Relaxed surfaces of Be8F16BCl3 (Imm2)

Miller indices refer to the conventional cell with roughly a = 5.1 Å, b = 12.7 Å, c = 12.7 Å. A slab's termination, or an adsorbate's site, needn't be the most stable one. Unless it was free, the lattice is the bulk crystal's, which may come from another functional.

A (100) slab (5 B, 40 Be, 15 Cl and 80 F atoms), relaxed in r2SCAN with the first 36 atoms held:
140
Lattice="12.4481 0 0 0 12.4798 0 0 0 26.3195" pbc="T T F"
F 4.496 1.737 11.883
F 7.989 1.732 11.881
F 1.765 4.508 11.883
F 10.72 4.503 11.881
F 1.765 7.972 11.883
F 10.72 7.977 11.881
F 4.496 10.743 11.883
F 7.989 10.748 11.881
F 3.218 0 13.16
F 9.317 0 13.16
Be 3.654 1.48 13.16
Be 8.829 1.474 13.16
F 2.412 2.409 13.16
F 10.039 2.444 13.16
F 0.017 3.217 13.16
Be 1.497 3.667 13.16
Be 10.987 3.668 13.16
Cl 5.253 4.74 13.16
B 6.12 6.24 13.16
Cl 7.853 6.24 13.16
Cl 5.253 7.74 13.16
Be 1.497 8.813 13.16
Be 10.987 8.812 13.16
F 0.017 9.263 13.16
F 10.039 10.036 13.16
F 2.412 10.071 13.16
Be 3.654 11 13.16
Be 8.829 11.006 13.16
F 4.496 1.737 14.436
F 7.989 1.732 14.439
F 1.765 4.508 14.436
F 10.72 4.503 14.439
F 1.765 7.972 14.436
F 10.72 7.977 14.439
F 4.496 10.743 14.436
F 7.989 10.748 14.439
F 7.57 1.997 6.923
F 7.57 10.483 6.923
Cl 4.953 4.73 7.304
Cl 4.953 7.75 7.304
F 2.572 2.603 7.584
B 5.749 6.24 7.615
F 2.572 9.877 7.584
F 10.023 2.344 7.661
F 10.023 10.136 7.661
F 9.011 0 7.799
Be 8.543 1.49 7.831
Be 8.543 10.99 7.831
F 0.014 3.11 7.993
F 0.014 9.37 7.993
F 2.825 0 8.093
Be 11 3.166 8.341
Cl 7.369 6.24 8.27
Be 11 9.314 8.341
Be 2.955 1.447 8.595
Be 1.464 3.096 8.575
Be 1.464 9.384 8.575
Be 2.955 11.033 8.595
F 10.624 4.226 9.334
F 1.73 4.402 9.331
F 1.73 8.078 9.331
F 10.624 8.253 9.334
F 4.261 1.667 9.358
F 8.229 1.798 9.378
F 8.229 10.682 9.378
F 4.261 10.812 9.358
F 1.716 1.867 9.525
F 1.716 10.613 9.525
F 9.59 6.24 10.443
Cl 11.056 1.497 10.45
F 6.215 2.903 10.469
F 3.014 6.24 10.522
F 6.215 9.577 10.469
Cl 11.056 10.983 10.45
Be 4.729 2.538 10.566
Be 7.726 2.565 10.581
F 3.842 3.825 10.581
Be 2.602 4.75 10.591
Be 9.829 4.726 10.626
Be 2.602 7.73 10.591
Be 9.829 7.753 10.626
F 3.842 8.654 10.581
Be 4.729 9.942 10.566
Be 7.726 9.915 10.581
F 8.533 3.919 10.734
F 8.533 8.561 10.734
B 11.871 0 10.809
Cl 0.926 0 11.604
Cl 0.926 0 14.716
B 11.871 0 15.511
F 8.533 3.919 15.586
F 8.533 8.561 15.586
Be 7.726 2.565 15.738
F 3.842 3.825 15.739
Be 2.602 4.75 15.728
Be 9.829 4.726 15.693
Be 2.602 7.73 15.728
Be 9.829 7.753 15.693
F 3.842 8.654 15.739
Be 7.726 9.915 15.738
Be 4.729 2.538 15.754
F 3.014 6.24 15.797
Be 4.729 9.942 15.754
Cl 11.056 1.497 15.869
F 6.215 2.903 15.851
F 9.59 6.24 15.877
F 6.215 9.577 15.851
Cl 11.056 10.983 15.869
F 1.716 1.867 16.795
F 1.716 10.613 16.795
F 8.229 1.798 16.942
F 8.229 10.682 16.942
F 4.261 1.667 16.962
F 10.624 4.226 16.985
F 1.73 4.402 16.989
F 1.73 8.078 16.989
F 10.624 8.253 16.985
F 4.261 10.812 16.962
Be 2.955 1.447 17.724
Be 1.464 3.096 17.744
Be 1.464 9.384 17.744
Be 2.955 11.033 17.724
Be 11 3.166 17.978
Cl 7.369 6.24 18.049
Be 11 9.314 17.978
F 2.825 0 18.227
F 0.014 3.11 18.326
F 0.014 9.37 18.326
F 9.011 0 18.521
Be 8.543 1.49 18.488
Be 8.543 10.99 18.488
F 10.023 2.344 18.658
F 2.572 2.603 18.736
B 5.749 6.24 18.704
F 2.572 9.877 18.736
F 10.023 10.136 18.658
Cl 4.953 4.73 19.015
Cl 4.953 7.75 19.015
F 7.57 1.997 19.396
F 7.57 10.483 19.396

A (011) slab (4 B, 32 Be, 12 Cl and 64 F atoms), relaxed in r2SCAN with the first 64 atoms held:
112
Lattice="9.1764 0 0 -2.8464 9.8172 0 0 0 31.1721" pbc="T T F"
F 3.846 2.447 10.988
F 3.135 4.899 10.988
F 2.423 7.355 10.988
F 1.712 9.807 10.988
F 2.124 0.616 11.271
F 5.554 4.271 11.313
F 0.7 5.524 11.271
F 4.131 9.18 11.313
F 7.726 4.901 12.486
F 6.303 9.809 12.486
Be 1.452 0.421 12.657
Be 6.25 4.473 12.679
Be 0.029 5.33 12.657
Be 4.827 9.381 12.679
F 1.49 1.764 13.434
F 0.78 4.216 13.434
F 0.067 6.672 13.434
F -0.644 9.124 13.434
F 6.93 0.68 13.458
F 6.219 3.132 13.458
F 5.507 5.589 13.458
F 4.796 8.041 13.458
Be 6.971 2.021 14.235
Be 0.745 2.877 14.218
Be 5.548 6.93 14.235
Be -0.678 7.785 14.218
F 8.446 2.449 14.458
F 7.022 7.357 14.458
F 6.26 1.815 15.589
F 1.442 3.079 15.583
F 4.837 6.724 15.589
F 0.019 7.987 15.583
F 3.857 2.448 15.911
F 3.145 4.904 15.911
F 2.434 7.356 15.911
F 1.722 9.813 15.911
Be 4.959 1.438 16.325
Be 2.752 3.459 16.311
Be 3.535 6.346 16.325
Be 1.329 8.367 16.311
Cl 6.627 4.582 16.714
Cl 5.203 9.491 16.714
Cl 1.657 0.481 17.496
Cl 0.234 5.389 17.496
F 2.563 3.404 17.848
F 1.14 8.312 17.848
B 0.049 0.014 17.941
F 5.169 1.499 17.861
B -1.374 4.923 17.941
F 3.746 6.407 17.861
Be 4.934 1.431 19.397
Be 2.724 3.45 19.388
Be 3.511 6.339 19.397
Be 1.3 8.359 19.388
Cl 7.37 4.798 19.614
Cl 5.947 9.706 19.614
F 3.825 2.438 19.801
F 3.113 4.895 19.801
F 2.402 7.347 19.801
F 1.69 9.803 19.801
F 6.244 1.81 20.127
F 1.39 3.064 20.084
F 4.821 6.719 20.127
F -0.033 7.972 20.084
Cl 7.269 1.603 5.468
Cl -2.132 7.371 5.735
Cl 5.811 4.711 6.35
F 0.487 5.796 6.906
B 6.358 6.321 6.9
F 3.957 2.471 7.044
F 2.596 7.279 7.034
F 4.229 9.278 7.018
B 7.565 0.836 7.056
F 2.881 4.779 7.067
F 1.747 9.721 7.083
Be 1.802 5.93 7.461
Be 2.807 8.671 7.543
Be 3.975 3.915 7.559
Cl 0.056 0.871 7.699
Be 4.402 1.22 7.833
Cl 6.406 1.721 8.438
Cl 6.135 6.757 8.56
F 3.446 1.015 9.019
F 4.373 3.982 9.024
F 1.863 5.892 9.043
F 2.958 8.724 9.066
Be 3.464 1.002 10.59
Be 4.231 3.902 10.603
Be 2.02 5.916 10.557
Be 2.814 8.782 10.606
F 8.411 2.438 21.323
F 6.987 7.349 21.323
Be 6.939 1.947 21.507
Be 0.705 2.939 21.472
Be 5.479 6.975 21.511
Be -0.679 7.72 21.476
F 1.484 1.771 22.235
F 0.775 4.245 22.212
F 0.072 6.666 22.243
F -0.654 9.131 22.222
F 6.874 0.644 22.256
F 6.185 3.123 22.285
F 5.475 5.575 22.279
F 4.737 8.04 22.274
Be 1.217 0.36 22.612
Be 6.449 4.531 22.682
F 7.739 4.903 23.232
Be 0.168 5.37 23.17
Be 4.669 9.34 23.201
F 6.27 9.808 23.194
F 0.76 5.505 24.445
F 4.123 9.21 24.497
